Relaxed point defects in Hg3I2As4O12 (P-1)

Each is one defect in a periodic cell, named by the atoms that it adds and removes. Nearby atoms may have rearranged, and its site needn't be the most stable one. Unless it was free, the lattice is the bulk crystal's, which may come from another functional.

Hg in place of one As atom (As15Hg13I8O48, charge -3), loosely relaxed in r2SCAN+rVV10:
84
Lattice="-9.6548 -0.0018 -0.0114 -4.8263 8.4436 -0.0205 0.2717 -1.0552 -16.8606" pbc="T T T"
Hg -6.706 3.29 -16.767
Hg -4.631 7.134 -16.781
Hg -9.435 7.353 -16.781
Hg -2.438 3.433 -16.744
O -1.823 1.621 -15.8
O -8.459 0.021 -15.429
O -4.404 3.173 -15.414
O -6.068 5.089 -15.38
O -3.53 5.581 -15.405
O -1.66 -0.818 -15.295
O -3.981 0.526 -15.294
O -6.386 1.503 -15.265
Hg -9.417 1.906 -15.278
O -8.371 3.673 -15.345
O -10.771 4.652 -15.199
O -11.128 7.229 -15.207
O -8.52 6.108 -15.114
As -2.358 0.647 -14.4
As -4.885 1.775 -14.301
As -4.655 4.64 -14.289
As -7.153 0.124 -14.227
As -9.225 4.686 -14.155
As -11.767 5.818 -14.228
As -6.932 6.262 -14.231
O -1.002 1.014 -13.402
O -3.357 1.787 -13.397
O -5.469 3.27 -13.324
O -3.122 4.577 -13.31
O -5.362 6.021 -13.328
O -2.744 -0.802 -13.185
O -5.616 0.536 -13.224
O -12.452 7.139 -13.234
O -8.044 1.136 -13.091
O -9.544 3.348 -13.063
O -7.75 5.085 -13.135
O -10.319 5.765 -13.144
Hg -7.251 3.013 -12.018
Hg -9.417 -0.2 -11.945
Hg -11.285 3.025 -11.931
Hg -9.169 7.495 -11.797
I -3.449 2.764 -10.019
I -5.857 7.093 -9.922
I -10.797 7.186 -9.764
I -8.384 2.71 -9.64
I -3.106 -0.186 -6.994
I -10.422 4.014 -7.009
I -5.58 4.087 -6.994
I -7.955 -0.224 -6.931
Hg -4.999 -0.031 -5.155
Hg -7.466 4.175 -5.159
Hg -0.227 -0.012 -5.144
Hg -2.596 4.183 -5.127
O -6.563 -0.006 -3.611
O -1.766 -0.007 -3.596
O -8.674 1.595 -3.595
O -3.846 1.594 -3.629
O -11.081 2.59 -3.603
O -6.267 2.593 -3.601
O -8.991 4.2 -3.611
O -4.187 4.212 -3.632
O -11.086 5.815 -3.606
O -6.267 5.841 -3.625
O -13.489 6.814 -3.623
O -8.69 6.807 -3.615
As -4.768 2.767 -2.581
As -9.591 5.607 -2.554
As -4.776 5.632 -2.609
As -11.986 7.032 -2.592
As -7.208 7.026 -2.583
As -7.193 1.413 -2.541
As -2.359 1.425 -2.539
As -9.597 2.779 -2.535
O -7.768 -0.022 -1.582
O -2.969 -0.007 -1.573
O -3.283 2.644 -1.567
O -10.193 4.208 -1.577
O -5.372 4.221 -1.607
O -12.931 5.808 -1.572
O -8.076 5.803 -1.551
O -5.679 6.849 -1.561
O -10.506 1.557 -1.54
O -5.675 1.575 -1.536
O -8.084 2.633 -1.524
O -10.501 6.841 -1.542

Hg in place of one As atom (As15Hg13I8O48, charge -2, atomic moments summing to 0.9 μB), loosely relaxed in r2SCAN+rVV10:
84
Lattice="-9.6548 -0.0018 -0.0114 -4.8263 8.4436 -0.0205 0.2717 -1.0552 -16.8606" pbc="T T T"
Hg -9.43 7.349 -16.858
Hg -6.901 3.158 -16.816
Hg -2.267 3.249 -16.791
Hg -4.583 7.388 -16.79
O -1.593 1.438 -15.799
O -8.329 0.339 -15.446
O -3.903 0.538 -15.399
O -4.203 3.189 -15.384
O -8.671 3.543 -15.411
O -6.13 4.848 -15.377
O -3.644 5.724 -15.43
O -6.52 7.414 -15.449
O -10.893 4.739 -15.297
O -8.541 5.966 -15.279
O -11.169 7.328 -15.298
O -6.262 1.631 -15.2
As -2.297 0.449 -14.512
Hg -9.457 1.88 -14.51
As -4.702 1.783 -14.32
As -4.638 4.633 -14.34
As -11.837 5.935 -14.325
As -6.986 6.087 -14.318
As -7.031 0.241 -14.216
As -9.368 4.721 -14.245
O -3.14 1.69 -13.451
O -0.914 0.522 -13.397
O -5.46 5.913 -13.362
O -7.661 7.499 -13.36
O -5.456 0.515 -13.276
O -5.262 3.229 -13.271
O -3.121 4.703 -13.348
O -10.358 5.866 -13.256
O -12.474 7.257 -13.303
O -7.86 4.935 -13.225
O -9.871 3.427 -13.064
O -7.817 1.216 -12.89
Hg -6.88 3.148 -11.837
Hg -11.586 3.228 -11.825
Hg -9.114 7.447 -11.79
Hg -9.051 -0.113 -11.633
I -5.913 7.219 -9.958
I -3.699 2.791 -9.937
I -8.503 3.026 -9.785
I -10.825 7.3 -9.822
I -3.161 -0.161 -6.989
I -8.007 -0.078 -6.966
I -10.511 4.161 -7.021
I -5.631 4.158 -7.009
Hg -5.02 -0.052 -5.127
Hg -0.231 -0.037 -5.12
Hg -7.454 4.196 -5.134
Hg -2.64 4.194 -5.116
O -6.575 -0.029 -3.596
O -1.772 -0.034 -3.599
O -8.673 1.585 -3.601
O -3.856 1.587 -3.62
O -11.089 2.576 -3.62
O -6.269 2.583 -3.597
O -8.996 4.191 -3.62
O -4.188 4.206 -3.602
O -11.092 5.806 -3.594
O -6.266 5.815 -3.583
O -13.504 6.8 -3.589
O -8.682 6.792 -3.594
As -7.19 1.395 -2.554
As -2.363 1.399 -2.563
As -9.605 2.771 -2.563
As -4.774 2.771 -2.57
As -9.596 5.599 -2.557
As -12.006 7.004 -2.567
As -7.195 7.004 -2.552
As -4.78 5.622 -2.545
O -7.773 -0.027 -1.566
O -2.969 -0.015 -1.573
O -10.503 1.54 -1.567
O -3.277 2.614 -1.565
O -10.197 4.188 -1.586
O -5.37 4.197 -1.568
O -5.685 1.57 -1.532
O -8.095 2.615 -1.537
O -12.92 5.781 -1.53
O -8.091 5.785 -1.528
O -10.509 6.82 -1.532
O -5.681 6.845 -1.521

As in place of one O atom (As17Hg12I8O47, charge +1), loosely relaxed in r2SCAN+rVV10:
84
Lattice="-9.6548 -0.0018 -0.0114 -4.8263 8.4436 -0.0205 0.2717 -1.0552 -16.8606" pbc="T T T"
O -3.963 3.2 -15.579
O -3.601 0.515 -15.525
O -6.07 4.715 -15.456
O -1.204 1.49 -15.397
O -10.872 4.698 -15.42
O -8.501 5.716 -15.429
O -3.627 5.758 -15.439
O -6.373 7.303 -15.45
O -8.399 0.479 -15.314
O -8.784 3.087 -15.339
O -5.995 1.399 -15.163
O -11.136 7.329 -15.209
As -4.4 1.845 -14.595
As -2.134 0.25 -14.427
As -4.569 4.579 -14.43
As -11.798 5.863 -14.354
As -7.01 5.913 -14.41
As -9.386 1.676 -14.344
As -9.392 4.526 -14.345
As -7.005 0.217 -14.14
O -5.124 3.111 -13.465
O -3.143 1.47 -13.406
O -3.081 4.636 -13.403
O -7.872 4.699 -13.365
O -5.5 5.724 -13.38
O -7.615 7.335 -13.44
O -0.701 0.479 -13.316
O -10.016 3.096 -13.345
O -10.339 5.668 -13.291
O -12.588 7.207 -13.346
O -7.974 1.48 -13.209
As -5.701 0.561 -11.797
Hg -4.564 7.292 -11.82
Hg -6.719 3.126 -11.691
Hg -11.362 3.348 -11.663
Hg -3.511 -0.446 -11.16
I -11.643 7.352 -10.169
I -3.646 3.347 -9.888
I -8.679 3.664 -9.945
I -6.222 7.147 -9.72
I -3.495 0.141 -7.111
I -8.261 0.168 -7.05
I -5.686 4.158 -6.986
I -10.558 4.57 -6.999
Hg -5.153 0.03 -5.111
Hg -0.307 0.037 -5.09
Hg -7.504 4.227 -5.127
Hg -2.72 4.267 -5.13
O -1.806 0.026 -3.566
O -11.13 2.632 -3.573
O -9.023 4.23 -3.588
O -4.218 4.239 -3.56
O -11.134 5.84 -3.571
O -6.309 5.856 -3.575
O -13.549 6.854 -3.579
O -8.721 6.863 -3.591
O -6.616 0.01 -3.539
O -8.705 1.613 -3.538
O -3.899 1.632 -3.545
O -6.307 2.622 -3.539
As -9.633 2.809 -2.551
As -9.625 5.666 -2.573
As -7.212 1.434 -2.507
As -2.404 1.448 -2.527
As -4.813 2.826 -2.518
As -4.822 5.667 -2.536
As -12.062 7.026 -2.548
As -7.228 7.051 -2.55
O -10.182 4.241 -1.56
O -7.788 0.011 -1.509
O -2.983 0.027 -1.535
O -10.553 1.624 -1.5
O -5.721 1.625 -1.459
O -8.139 2.639 -1.473
O -3.305 2.66 -1.487
O -5.414 4.246 -1.533
O -12.977 5.837 -1.51
O -8.142 5.849 -1.521
O -10.558 6.842 -1.508
O -5.729 6.878 -1.51
Hg -11.94 4.225 -0.1
Hg -9.692 8.376 -0.053
Hg -9.615 0.022 -0.032
Hg -7.277 4.206 -0.033

As in place of one O atom (As17Hg12I8O47, charge +3), relaxed in r2SCAN+rVV10:
84
Lattice="-9.6548 -0.0018 -0.0114 -4.8263 8.4436 -0.0205 0.2717 -1.0552 -16.8606" pbc="T T T"
O -8.485 0.486 -15.494
O -3.857 3.21 -15.502
O -3.564 0.478 -15.429
O -1.21 1.537 -15.364
O -8.717 3.1 -15.354
O -10.809 4.672 -15.384
O -5.981 4.688 -15.386
O -8.397 5.718 -15.416
O -6.302 7.298 -15.378
O -13.219 5.807 -15.336
O -11.126 7.324 -15.348
O -5.908 1.369 -15.076
As -7.111 0.222 -14.471
As -4.296 1.844 -14.531
As -2.064 0.248 -14.38
As -9.374 1.722 -14.371
As -9.291 4.54 -14.354
As -4.489 4.59 -14.351
As -11.678 5.873 -14.356
As -6.916 5.889 -14.365
O -7.848 1.43 -13.358
O -4.988 3.082 -13.389
O -7.542 7.317 -13.368
O -0.596 0.49 -13.329
O -3.032 1.454 -13.338
O -9.902 3.107 -13.305
O -7.806 4.694 -13.321
O -2.983 4.731 -13.298
O -10.206 5.735 -13.325
O -5.417 5.732 -13.307
O -12.237 7.363 -13.279
Hg -13.964 7.373 -11.883
Hg -11.541 3.216 -11.826
As -5.352 1.674 -11.513
Hg -8.425 6.993 -11.29
Hg -7.308 3.127 -11.143
I -9.341 4.505 -10.111
I -5.978 -0.382 -9.916
I -3.657 2.835 -9.818
I -5.977 7.529 -9.818
I -11.008 4.147 -7.182
I -6.004 4.183 -7.187
I -8.177 0.224 -7.019
I -3.293 0.005 -6.949
Hg -5.174 0.014 -5.125
Hg -0.327 0.011 -5.135
Hg -7.562 4.164 -5.123
Hg -2.864 4.172 -5.099
O -6.679 -0.015 -3.567
O -1.832 -0.005 -3.572
O -8.764 1.584 -3.557
O -11.183 2.612 -3.578
O -9.082 4.203 -3.612
O -11.207 5.801 -3.608
O -6.37 5.804 -3.587
O -8.784 6.84 -3.625
O -3.969 6.822 -3.583
O -3.95 1.597 -3.545
O -6.354 2.591 -3.538
O -4.289 4.196 -3.535
As -9.68 2.783 -2.564
As -9.697 5.641 -2.614
As -12.123 7.001 -2.584
As -7.289 7.021 -2.601
As -7.274 1.402 -2.524
As -2.442 1.424 -2.543
As -4.871 2.771 -2.501
As -4.883 5.628 -2.548
O -10.223 4.222 -1.576
O -8.218 5.846 -1.553
O -7.848 -0.022 -1.532
O -3.007 -0.007 -1.548
O -5.784 1.579 -1.454
O -0.952 1.614 -1.49
O -8.188 2.615 -1.492
O -3.364 2.607 -1.477
O -5.453 4.208 -1.511
O -3.388 5.826 -1.508
O -10.624 6.81 -1.54
O -5.814 6.809 -1.516
Hg -11.971 4.226 -0.172
Hg -4.874 8.358 -0.161
Hg -7.294 4.279 -0.126
Hg -9.625 8.338 -0.135

As in place of one O atom (As17Hg12I8O47, charge +5), loosely relaxed in r2SCAN+rVV10:
84
Lattice="-9.6548 -0.0018 -0.0114 -4.8263 8.4436 -0.0205 0.2717 -1.0552 -16.8606" pbc="T T T"
O -8.719 0.42 -15.44
O -3.78 0.453 -15.39
O -3.999 3.16 -15.446
O -11.014 4.638 -15.368
O -6.138 4.642 -15.43
O -8.597 5.649 -15.442
O -6.495 7.286 -15.389
O -1.441 1.535 -15.281
O -8.933 3.03 -15.32
O -3.762 5.796 -15.3
O -11.314 7.308 -15.329
O -6.125 1.363 -15.051
As -7.312 0.201 -14.45
As -4.53 1.824 -14.474
As -7.095 5.845 -14.474
As -2.28 0.213 -14.369
As -9.494 4.462 -14.379
As -11.874 5.861 -14.357
As -9.584 1.681 -14.299
As -4.651 4.531 -14.35
O -7.971 4.657 -13.367
O -7.723 7.236 -13.381
O -0.843 0.454 -13.263
O -8.065 1.376 -13.313
O -5.196 3.087 -13.344
O -3.163 4.723 -13.274
O -10.37 5.686 -13.332
O -5.632 5.683 -13.327
O -3.357 1.312 -13.232
O -10.11 3.087 -13.24
O -12.353 7.348 -13.22
Hg -2.177 3.034 -11.883
Hg -14.086 7.379 -11.896
Hg -9.176 7.147 -11.835
Hg -6.884 4.623 -11.361
As -5.741 1.641 -10.871
I -6.018 6.843 -9.862
I -10.649 7.625 -9.696
I -7.754 2.604 -9.57
I -3.605 2.833 -9.611
I -10.757 4.249 -7.417
I -8.296 -0.042 -7.261
I -3.1 0.056 -6.918
I -5.475 4.415 -6.898
Hg -0.153 0.045 -5.093
Hg -4.981 0.076 -5.095
Hg -2.538 4.246 -5.146
Hg -7.37 4.276 -5.088
O -8.982 4.273 -3.663
O -11.083 5.883 -3.65
O -6.566 0.061 -3.631
O -1.711 0.059 -3.574
O -8.652 1.663 -3.6
O -3.831 1.656 -3.563
O -11.082 2.672 -3.62
O -6.233 2.667 -3.585
O -4.116 4.267 -3.585
O -6.241 5.883 -3.596
O -13.504 6.897 -3.631
O -8.652 6.899 -3.636
As -7.151 1.475 -2.575
As -2.332 1.477 -2.561
As -9.582 2.863 -2.607
As -4.744 2.862 -2.556
As -9.579 5.704 -2.637
As -4.745 5.681 -2.586
As -12.004 7.085 -2.625
As -7.167 7.085 -2.595
O -7.727 0.06 -1.581
O -10.132 4.291 -1.614
O -5.32 4.277 -1.556
O -12.914 5.907 -1.555
O -8.105 5.901 -1.565
O -10.509 6.884 -1.58
O -2.892 0.054 -1.548
O -10.496 1.694 -1.535
O -5.676 1.671 -1.502
O -8.083 2.684 -1.533
O -3.255 2.66 -1.496
O -5.687 6.859 -1.524
Hg -11.976 4.242 -0.211
Hg -7.264 4.27 -0.183
Hg -9.626 8.423 -0.198
Hg -4.835 8.406 -0.22

As in place of one O atom (As17Hg12I8O47, charge -1), relaxed in r2SCAN+rVV10:
84
Lattice="-9.6548 -0.0018 -0.0114 -4.8263 8.4436 -0.0205 0.2717 -1.0552 -16.8606" pbc="T T T"
Hg -9.373 -1.009 -16.823
Hg -4.571 -0.978 -16.812
Hg -6.922 3.118 -16.797
Hg -2.169 3.19 -16.822
O -10.845 1.577 -15.496
O -3.67 5.783 -15.471
O -6.431 7.439 -15.459
O -8.439 0.626 -15.422
O -3.654 0.613 -15.361
O -8.824 3.244 -15.39
O -4.048 3.211 -15.426
O -10.906 4.82 -15.435
O -6.119 4.828 -15.438
O -8.522 5.863 -15.443
O -6.048 1.565 -15.263
O -11.255 7.42 -15.332
As -2.13 0.41 -14.389
As -9.405 1.819 -14.403
As -4.623 4.633 -14.395
As -9.412 4.66 -14.378
As -11.858 5.987 -14.394
As -7.02 6.056 -14.395
As -7.043 0.379 -14.267
As -4.503 1.872 -14.266
O -0.626 0.572 -13.396
O -2.853 1.77 -13.436
O -10.042 3.238 -13.376
O -3.096 4.789 -13.385
O -7.933 4.871 -13.36
O -5.501 5.888 -13.411
O -12.641 7.341 -13.413
O -7.585 7.467 -13.387
O -7.991 1.644 -13.323
O -5.17 3.309 -13.33
O -10.363 5.831 -13.35
As -5.368 0.48 -12.476
Hg -11.565 3.277 -11.81
Hg -4.445 7.338 -11.807
Hg -8.97 6.778 -11.353
Hg -6.583 2.361 -11.303
I -8.408 3.948 -10.091
I -6.309 7.606 -9.952
I -11.412 6.692 -9.848
I -3.522 3.026 -9.747
I -8.225 -0.178 -7.052
I -3.413 -0.096 -7.029
I -5.651 4.226 -6.973
I -10.402 4.017 -6.899
Hg -5.119 -0.035 -5.08
Hg -0.286 0.013 -5.089
Hg -7.51 4.216 -5.12
Hg -2.657 4.204 -5.096
O -6.629 -0.002 -3.557
O -1.802 -0.002 -3.559
O -8.716 1.61 -3.551
O -3.89 1.606 -3.559
O -11.129 2.603 -3.557
O -6.304 2.603 -3.555
O -9.029 4.218 -3.557
O -4.207 4.221 -3.573
O -11.121 5.83 -3.565
O -6.301 5.832 -3.569
O -13.535 6.83 -3.572
O -8.712 6.825 -3.561
As -7.228 1.422 -2.518
As -2.398 1.416 -2.518
As -9.639 2.805 -2.522
As -4.805 2.802 -2.532
As -9.629 5.642 -2.517
As -4.81 5.647 -2.534
As -12.046 7.015 -2.534
As -7.221 7.015 -2.526
O -7.807 0 -1.527
O -2.986 0 -1.53
O -10.545 1.587 -1.499
O -5.72 1.597 -1.487
O -8.131 2.634 -1.486
O -3.309 2.629 -1.493
O -10.23 4.222 -1.535
O -5.399 4.222 -1.547
O -12.959 5.807 -1.511
O -8.124 5.805 -1.492
O -10.544 6.861 -1.501
O -5.712 6.859 -1.507

As in place of one O atom (As17Hg12I8O47, charge -3), loosely relaxed in r2SCAN+rVV10:
84
Lattice="-9.6548 -0.0018 -0.0114 -4.8263 8.4436 -0.0205 0.2717 -1.0552 -16.8606" pbc="T T T"
Hg -9.351 -1.008 -16.824
Hg -4.57 -0.967 -16.814
Hg -6.923 3.097 -16.785
Hg -2.202 3.169 -16.816
O -10.75 1.582 -15.495
O -3.632 5.733 -15.486
O -6.339 7.421 -15.469
O -8.35 0.637 -15.439
O -3.549 0.62 -15.394
O -8.742 3.248 -15.382
O -4.01 3.186 -15.409
O -10.845 4.785 -15.448
O -6.072 4.811 -15.39
O -8.458 5.872 -15.436
O -11.207 7.389 -15.401
O -5.972 1.537 -15.278
As -2.036 0.408 -14.405
As -9.302 1.808 -14.397
As -4.575 4.606 -14.362
As -9.352 4.673 -14.374
As -11.816 5.968 -14.427
As -6.962 6.06 -14.364
As -6.961 0.344 -14.268
As -4.443 1.824 -14.254
O -12.607 7.32 -13.489
O -10.185 0.558 -13.42
O -2.77 1.765 -13.442
O -9.949 3.23 -13.372
O -3.035 4.764 -13.391
O -10.331 5.834 -13.376
O -5.437 5.879 -13.37
O -7.508 7.493 -13.408
O -7.886 1.627 -13.314
O -5.106 3.265 -13.303
O -7.885 4.877 -13.344
As -5.224 0.295 -12.505
Hg -11.475 3.243 -11.822
Hg -14.083 7.345 -11.732
Hg -6.336 2.146 -11.184
Hg -8.958 6.51 -11.039
I -1.578 -0.24 -10.065
I -11.835 6.992 -9.977
I -7.805 3.977 -9.801
I -3.296 3.25 -9.647
I -8.391 -0.241 -7.083
I -3.591 -0.149 -7.139
I -9.957 4.321 -6.891
I -5.21 4.02 -6.799
Hg -7.517 4.231 -5.271
Hg -2.655 4.235 -5.341
Hg -5.196 -0.039 -5.088
Hg -0.377 0.019 -5.06
O -6.733 -0.002 -3.571
O -1.924 -0.007 -3.569
O -8.82 1.612 -3.568
O -4.002 1.602 -3.566
O -6.414 2.623 -3.57
O -1.584 2.618 -3.573
O -11.227 5.814 -3.577
O -6.408 5.815 -3.58
O -8.817 6.821 -3.566
O -3.985 6.83 -3.564
O -9.12 4.217 -3.531
O -4.291 4.222 -3.527
As -7.329 1.431 -2.536
As -2.503 1.424 -2.536
As -9.743 2.815 -2.537
As -4.907 2.819 -2.541
As -9.731 5.625 -2.524
As -4.905 5.63 -2.537
As -12.144 7.004 -2.547
As -7.326 7.002 -2.53
O -7.905 0.001 -1.544
O -3.086 -0.001 -1.537
O -5.821 1.596 -1.51
O -0.992 1.582 -1.517
O -8.24 2.62 -1.493
O -3.412 2.617 -1.494
O -10.346 4.217 -1.515
O -5.512 4.221 -1.51
O -8.228 5.806 -1.489
O -3.405 5.818 -1.492
O -10.641 6.861 -1.518
O -5.812 6.857 -1.523

As in place of one O atom (As17Hg12I8O47, charge +2, atomic moments summing to 0.7 μB), loosely relaxed in r2SCAN+rVV10:
84
Lattice="-9.6548 -0.0018 -0.0114 -4.8263 8.4436 -0.0205 0.2717 -1.0552 -16.8606" pbc="T T T"
O -3.548 0.503 -15.521
O -3.841 3.281 -15.53
O -10.817 1.513 -15.408
O -10.848 4.732 -15.368
O -6.002 4.712 -15.398
O -8.429 5.732 -15.415
O -6.313 7.309 -15.382
O -8.374 0.504 -15.339
O -5.922 1.518 -15.336
O -8.751 3.123 -15.347
O -13.247 5.859 -15.338
O -11.097 7.364 -15.264
As -4.33 1.864 -14.665
As -2.076 0.277 -14.404
As -9.34 4.554 -14.355
As -4.507 4.631 -14.371
As -6.945 5.905 -14.374
As -6.945 0.333 -14.269
As -9.346 1.713 -14.347
As -11.721 5.943 -14.315
O -3.079 1.491 -13.431
O -5.033 3.065 -13.444
O -7.583 7.346 -13.399
O -0.642 0.518 -13.314
O -9.961 3.129 -13.325
O -7.845 4.719 -13.327
O -3.023 4.729 -13.316
O -10.239 5.739 -13.285
O -5.459 5.73 -13.308
O -7.893 1.555 -13.246
O -12.339 7.332 -13.222
Hg -11.522 3.201 -11.833
Hg -14.011 7.365 -11.839
As -5.392 1.825 -11.721
Hg -8.72 7.057 -11.468
Hg -7.324 3.262 -11.199
I -6.079 -0.289 -9.988
I -9.318 4.552 -10.041
I -3.665 2.87 -9.886
I -6.166 7.468 -9.898
I -5.951 4.165 -7.171
I -10.91 4.032 -7.099
I -3.306 -0.037 -6.974
I -8.193 0.123 -7.013
Hg -5.144 -0.026 -5.113
Hg -0.327 -0.031 -5.125
Hg -7.528 4.146 -5.109
Hg -2.843 4.134 -5.085
O -6.648 -0.051 -3.564
O -1.82 -0.035 -3.556
O -8.739 1.546 -3.56
O -11.157 2.57 -3.565
O -9.054 4.168 -3.601
O -11.172 5.768 -3.596
O -6.344 5.785 -3.562
O -13.592 6.788 -3.582
O -8.751 6.805 -3.599
O -3.925 1.577 -3.544
O -6.331 2.564 -3.54
O -4.274 4.179 -3.533
As -9.656 2.742 -2.561
As -9.662 5.605 -2.596
As -12.092 6.963 -2.576
As -7.259 6.995 -2.561
As -7.246 1.369 -2.528
As -2.428 1.39 -2.525
As -4.845 2.755 -2.5
As -4.86 5.61 -2.521
O -10.199 4.181 -1.57
O -7.816 -0.054 -1.53
O -3.007 -0.033 -1.531
O -5.756 1.55 -1.467
O -10.58 1.568 -1.492
O -8.167 2.571 -1.492
O -3.335 2.596 -1.478
O -5.434 4.183 -1.506
O -8.184 5.8 -1.528
O -3.352 5.789 -1.497
O -10.595 6.773 -1.528
O -5.771 6.811 -1.494
Hg -11.913 4.219 -0.135
Hg -7.283 4.213 -0.082
Hg -9.679 8.324 -0.1
Hg -14.45 8.422 -0.097

As in place of one O atom (As17Hg12I8O47, charge -2, atomic moments summing to 0.7 μB), loosely relaxed in r2SCAN+rVV10:
84
Lattice="-9.6548 -0.0018 -0.0114 -4.8263 8.4436 -0.0205 0.2717 -1.0552 -16.8606" pbc="T T T"
Hg -9.346 -1.006 -16.793
Hg -4.545 -0.964 -16.789
Hg -6.895 3.106 -16.765
Hg -2.169 3.184 -16.795
O -8.38 0.644 -15.45
O -10.793 1.573 -15.491
O -10.854 4.804 -15.45
O -3.633 5.735 -15.489
O -6.375 7.424 -15.462
O -3.593 0.61 -15.358
O -8.781 3.246 -15.389
O -4.015 3.186 -15.402
O -6.075 4.813 -15.406
O -8.466 5.857 -15.438
O -11.218 7.404 -15.392
O -5.991 1.553 -15.271
As -2.07 0.398 -14.382
As -9.349 1.814 -14.4
As -4.581 4.613 -14.365
As -9.365 4.665 -14.371
As -11.822 5.978 -14.422
As -6.973 6.051 -14.368
As -6.992 0.356 -14.284
As -4.462 1.844 -14.235
O -12.627 7.332 -13.493
O -10.212 0.554 -13.411
O -2.801 1.753 -13.42
O -9.994 3.235 -13.374
O -3.041 4.775 -13.389
O -10.33 5.844 -13.374
O -5.446 5.884 -13.386
O -7.536 7.472 -13.393
O -7.925 1.637 -13.335
O -5.124 3.284 -13.298
O -7.892 4.863 -13.347
As -5.308 0.387 -12.472
Hg -11.525 3.263 -11.802
Hg -14.033 7.311 -11.734
Hg -6.591 2.212 -11.229
Hg -8.937 6.7 -11.175
I -1.558 -0.592 -9.951
I -8.425 3.872 -10.027
I -11.76 6.751 -9.981
I -3.501 3.001 -9.754
I -8.309 -0.202 -7.064
I -3.544 -0.235 -7.09
I -5.653 4.205 -6.969
I -10.445 4.123 -6.948
Hg -5.175 -0.038 -5.099
Hg -0.318 0.03 -5.078
Hg -7.53 4.238 -5.126
Hg -2.681 4.244 -5.109
O -6.662 0.015 -3.554
O -1.84 0.01 -3.561
O -8.743 1.629 -3.562
O -3.92 1.618 -3.568
O -11.159 2.616 -3.575
O -6.334 2.62 -3.568
O -9.062 4.235 -3.568
O -4.237 4.237 -3.58
O -6.329 5.849 -3.573
O -11.149 5.852 -3.57
O -13.562 6.843 -3.573
O -8.74 6.839 -3.562
As -7.256 1.441 -2.521
As -2.427 1.432 -2.524
As -9.67 2.818 -2.531
As -4.836 2.815 -2.542
As -9.658 5.658 -2.518
As -4.836 5.662 -2.534
As -12.074 7.03 -2.529
As -7.253 7.026 -2.52
O -5.43 4.235 -1.553
O -7.843 0.017 -1.53
O -3.019 0.016 -1.531
O -10.573 1.598 -1.513
O -5.747 1.613 -1.498
O -3.336 2.648 -1.505
O -8.16 2.654 -1.499
O -10.268 4.235 -1.547
O -12.984 5.815 -1.513
O -8.151 5.812 -1.495
O -10.57 6.878 -1.504
O -5.739 6.874 -1.509

As in place of one I atom (As17Hg12I7O48, charge +2), loosely relaxed in r2SCAN+rVV10:
84
Lattice="-9.6548 -0.0018 -0.0114 -4.8263 8.4436 -0.0205 0.2717 -1.0552 -16.8606" pbc="T T T"
O -3.696 0.556 -15.389
O -1.254 1.616 -15.382
O -4.031 3.168 -15.35
O -10.926 4.759 -15.389
O -6.106 4.769 -15.412
O -8.523 5.812 -15.404
O -3.692 5.805 -15.395
O -6.409 7.408 -15.414
O -8.503 0.545 -15.341
O -6.103 1.563 -15.315
O -8.816 3.18 -15.325
O -11.253 7.405 -15.319
As -2.168 0.387 -14.394
As -9.418 4.601 -14.362
As -4.61 4.587 -14.366
As -11.849 5.969 -14.375
As -7.009 6.004 -14.4
As -7.025 0.37 -14.287
As -9.403 1.768 -14.329
As -4.597 1.762 -14.327
O -7.571 7.425 -13.378
O -0.701 0.589 -13.325
O -7.923 1.576 -13.259
O -3.101 1.563 -13.331
O -10 3.193 -13.281
O -5.221 3.191 -13.302
O -7.927 4.826 -13.331
O -3.118 4.787 -13.333
O -10.363 5.778 -13.328
O -5.525 5.792 -13.347
O -12.427 7.38 -13.276
O -5.495 0.544 -13.247
Hg -9.267 7.413 -11.953
Hg -11.649 3.15 -11.892
Hg -14.062 7.433 -11.88
Hg -6.679 3.548 -11.638
I -3.681 3.088 -9.911
I -6.047 7.779 -9.91
I -9.644 5.789 -9.771
As -8.131 3.647 -9.485
I -6.362 4.427 -7.64
I -3.292 0.038 -6.96
I -8.02 0.164 -6.991
I -10.498 3.652 -6.893
Hg -5.098 -0.006 -5.094
Hg -0.234 0.081 -5.098
Hg -7.492 4.168 -5.082
Hg -2.559 4.198 -4.999
O -4.236 4.235 -3.651
O -6.639 0.008 -3.569
O -1.8 0.012 -3.587
O -3.89 1.625 -3.586
O -6.324 2.621 -3.614
O -11.135 5.84 -3.574
O -6.325 5.827 -3.642
O -13.548 6.845 -3.617
O -8.741 6.835 -3.589
O -8.734 1.626 -3.541
O -11.124 2.609 -3.54
O -9.052 4.222 -3.549
As -4.814 2.815 -2.575
As -4.825 5.656 -2.594
As -12.068 7.033 -2.555
As -7.239 7.03 -2.585
As -7.237 1.427 -2.539
As -2.406 1.42 -2.526
As -9.647 2.814 -2.494
As -9.644 5.653 -2.528
O -2.997 0.003 -1.555
O -5.411 4.235 -1.603
O -5.735 6.851 -1.567
O -7.817 0.01 -1.534
O -10.565 1.601 -1.478
O -5.729 1.619 -1.536
O -8.13 2.639 -1.482
O -3.326 2.65 -1.52
O -10.23 4.241 -1.518
O -12.985 5.814 -1.55
O -8.134 5.832 -1.522
O -10.566 6.865 -1.51
Hg -9.657 0.005 -0.03
Hg -4.856 0.024 -0.021
Hg -7.238 4.228 -0.023
Hg -2.449 4.234 -0.023
